Relaxed surfaces of ReCuAgCl6 (R-3)

Miller indices refer to the conventional cell with roughly a = 6.3 Å, c = 34.5 Å. A slab's termination, or an adsorbate's site, needn't be the most stable one. Unless it was free, the lattice is the bulk crystal's, which may come from another functional.

A (0001) slab with CO added as an adsorbate (4 Ag, 1 C, 24 Cl, 4 Cu, 1 O and 4 Re atoms), relaxed in r2SCAN+rVV10 with the first 18 atoms held:
38
Lattice="6.2926 0 0 0.0272 10.8537 0 0 0 23.1504" pbc="T T F"
Cl 4.35 0.07 5.993
Cl 1.026 1.652 5.996
Cl 4.062 3.712 5.99
Cl 1.217 5.497 5.993
Cl 4.185 7.079 5.996
Cl 0.929 9.139 5.99
Cu 6.287 3.635 6.283
Cu 3.155 9.061 6.283
Re 6.292 0.003 7.334
Re 3.159 5.43 7.334
Cl 5.563 1.756 8.759
Cl 2.005 3.917 8.754
Cl 5.047 5.182 8.753
Cl 2.43 7.183 8.759
Cl 5.165 9.344 8.754
Cl 1.915 10.609 8.753
Ag 3.151 1.802 9.65
Ag 0.019 7.229 9.65
Ag 6.271 0.018 11.002
Ag 3.146 5.458 11
Cl 3.864 0.074 11.886
Cl 1.243 2.069 11.891
Cl 4.283 3.34 11.916
Cl 0.73 5.492 11.895
Cl 4.414 7.498 11.897
Cl 1.161 8.76 11.875
Re 3.126 1.808 13.308
Re 6.301 7.267 13.294
Cu 6.275 3.624 14.368
Cl 2.062 0.151 14.613
Cl 1.98 7.161 14.608
Cl 5.414 9.006 14.623
Cl 5.057 1.752 14.67
Cl 2.21 3.519 14.662
Cl 5.277 5.626 14.66
Cu 3.161 9.049 15.339
C 3.19 9.044 17.165
O 3.208 9.041 18.297

A (0001) slab with CO added as an adsorbate (4 Ag, 1 C, 24 Cl, 4 Cu, 1 O and 4 Re atoms), relaxed in r2SCAN+rVV10 with the first 18 atoms held:
38
Lattice="6.2926 0 0 0.0272 10.8537 0 0 0 23.1504" pbc="T T F"
Cl 4.35 0.07 5.993
Cl 1.026 1.652 5.996
Cl 4.062 3.712 5.99
Cl 1.217 5.497 5.993
Cl 4.185 7.079 5.996
Cl 0.929 9.139 5.99
Cu 6.287 3.635 6.283
Cu 3.155 9.061 6.283
Re 6.292 0.003 7.334
Re 3.159 5.43 7.334
Cl 5.563 1.756 8.759
Cl 2.005 3.917 8.754
Cl 5.047 5.182 8.753
Cl 2.43 7.183 8.759
Cl 5.165 9.344 8.754
Cl 1.915 10.609 8.753
Ag 3.151 1.802 9.65
Ag 0.019 7.229 9.65
Ag 6.28 0.019 11
Ag 3.146 5.443 11.002
Cl 3.871 0.059 11.892
Cl 1.255 2.066 11.891
Cl 4.298 3.327 11.896
Cl 0.732 5.49 11.889
Cl 4.408 7.491 11.904
Cl 1.158 8.757 11.898
Re 3.141 1.813 13.312
Re 6.299 7.242 13.318
Cu 0.01 3.609 14.363
Cu 3.179 9.037 14.416
Cl 2.107 0.168 14.647
Cl 5.081 1.746 14.656
Cl 2.237 3.531 14.656
Cl 5.274 5.593 14.657
Cl 1.953 7.166 14.651
Cl 5.406 8.955 14.674
O 2.685 9.108 17.487
C 1.633 9.244 17.867

A (0001) slab (4 Ag, 24 Cl, 4 Cu and 4 Re atoms), relaxed in r2SCAN+rVV10 with the first 18 atoms held:
36
Lattice="6.2926 0 0 0.0272 10.8537 0 0 0 23.1504" pbc="T T F"
Cl 4.35 0.07 5.993
Cl 1.026 1.652 5.996
Cl 4.062 3.712 5.99
Cl 1.217 5.497 5.993
Cl 4.185 7.079 5.996
Cl 0.929 9.139 5.99
Cu 6.287 3.635 6.283
Cu 3.155 9.061 6.283
Re 6.292 0.003 7.334
Re 3.159 5.43 7.334
Cl 5.563 1.756 8.759
Cl 2.005 3.917 8.754
Cl 5.047 5.182 8.753
Cl 2.43 7.183 8.759
Cl 5.165 9.344 8.754
Cl 1.915 10.609 8.753
Ag 3.151 1.802 9.65
Ag 0.019 7.229 9.65
Ag 6.278 0.002 11.011
Ag 3.148 5.429 10.999
Cl 3.867 0.05 11.887
Cl 1.252 2.048 11.895
Cl 4.291 3.315 11.903
Cl 0.734 5.469 11.89
Cl 4.412 7.473 11.899
Cl 1.162 8.734 11.89
Re 3.138 1.797 13.318
Re 6.301 7.222 13.314
Cu 6.299 3.59 14.355
Cu 3.172 9.02 14.351
Cl 2.112 0.143 14.65
Cl 5.08 1.73 14.658
Cl 2.232 3.511 14.664
Cl 5.273 5.576 14.655
Cl 1.952 7.156 14.653
Cl 5.399 8.944 14.655

A (0001) slab (4 Ag, 24 Cl, 4 Cu and 4 Re atoms), relaxed in HSE06+D4 with the first 18 atoms held:
36
Lattice="6.2926 0 0 0.0272 10.8537 0 0 0 23.1504" pbc="T T F"
Cl 4.35 0.07 5.993
Cl 1.026 1.652 5.996
Cl 4.062 3.712 5.99
Cl 1.217 5.497 5.993
Cl 4.185 7.079 5.996
Cl 0.929 9.139 5.99
Cu 6.287 3.635 6.283
Cu 3.155 9.061 6.283
Re 6.292 0.003 7.334
Re 3.159 5.43 7.334
Cl 5.563 1.756 8.759
Cl 2.005 3.917 8.754
Cl 5.047 5.182 8.753
Cl 2.43 7.183 8.759
Cl 5.165 9.344 8.754
Cl 1.915 10.609 8.753
Ag 3.151 1.802 9.65
Ag 0.019 7.229 9.65
Ag 6.251 0.018 11.079
Ag 3.119 5.445 11.079
Cl 3.826 0.065 11.93
Cl 1.237 2.076 11.932
Cl 4.273 3.313 11.929
Cl 0.693 5.492 11.93
Cl 4.396 7.503 11.932
Cl 1.14 8.74 11.929
Re 3.113 1.818 13.344
Re 6.273 7.245 13.344
Cu 6.273 3.617 14.415
Cu 3.14 9.044 14.415
Cl 2.065 0.203 14.686
Cl 5.038 1.719 14.685
Cl 2.243 3.535 14.688
Cl 5.225 5.63 14.686
Cl 1.905 7.146 14.685
Cl 5.403 8.962 14.688

A (0001) slab with CO added as an adsorbate (4 Ag, 1 C, 24 Cl, 4 Cu, 1 O and 4 Re atoms), relaxed in HSE06+D4 with the first 18 atoms held:
38
Lattice="6.2926 0 0 0.0272 10.8537 0 0 0 23.1504" pbc="T T F"
Cl 4.35 0.07 5.993
Cl 1.026 1.652 5.996
Cl 4.062 3.712 5.99
Cl 1.217 5.497 5.993
Cl 4.185 7.079 5.996
Cl 0.929 9.139 5.99
Cu 6.287 3.635 6.283
Cu 3.155 9.061 6.283
Re 6.292 0.003 7.334
Re 3.159 5.43 7.334
Cl 5.563 1.756 8.759
Cl 2.005 3.917 8.754
Cl 5.047 5.182 8.753
Cl 2.43 7.183 8.759
Cl 5.165 9.344 8.754
Cl 1.915 10.609 8.753
Ag 3.151 1.802 9.65
Ag 0.019 7.229 9.65
Ag 6.243 0.002 11.074
Ag 3.122 5.451 11.08
Cl 3.824 0.061 11.933
Cl 1.225 2.065 11.931
Cl 0.692 5.484 11.939
Cl 4.4 7.502 11.942
Cl 1.146 8.734 11.912
Cl 4.257 3.312 11.956
Re 3.096 1.795 13.341
Re 6.282 7.258 13.328
Cu 6.244 3.616 14.408
Cl 1.941 7.125 14.641
Cl 2.022 0.169 14.653
Cl 5.01 1.711 14.706
Cl 2.215 3.506 14.699
Cl 5.236 5.65 14.699
Cl 5.429 8.994 14.661
Cu 3.142 9.038 15.347
C 3.191 9.029 17.219
O 3.244 9.014 18.341
